Relaxed point defects in Ni3GaSb (P-6m2)

Each is one defect in a periodic cell, named by the atoms that it adds and removes. Nearby atoms may have rearranged, and its site needn't be the most stable one. Unless it was free, the lattice is the bulk crystal's, which may come from another functional.

One interstitial C atom (CGa3Ni9Sb3), relaxed in r2SCAN with the lattice free:
16
Lattice="0 -6.9614 -0.0001 6.0287 10.4421 0.0001 -8.0382 -13.9229 5.2966" pbc="T T T"
Ni 4.055 6.898 1.109
Ni 2.046 3.417 1.337
Ni 0.036 -0.063 1.749
Sb -3.983 -9.296 2.638
Sb -2.016 -5.889 2.638
Sb 0.079 -2.408 2.638
Ni -1.973 -3.544 3.526
Ni -3.983 -7.025 3.939
Ni -5.993 -10.505 4.167
Ga -8.002 -18.261 5.286
Ni -8.002 -15.888 5.286
Ga -5.675 -15.329 5.286
C -8.002 -13.986 5.286
Ni -6.355 -13.035 5.286
Ga -4.3 -11.849 5.286
Ni -3.621 -9.554 5.286
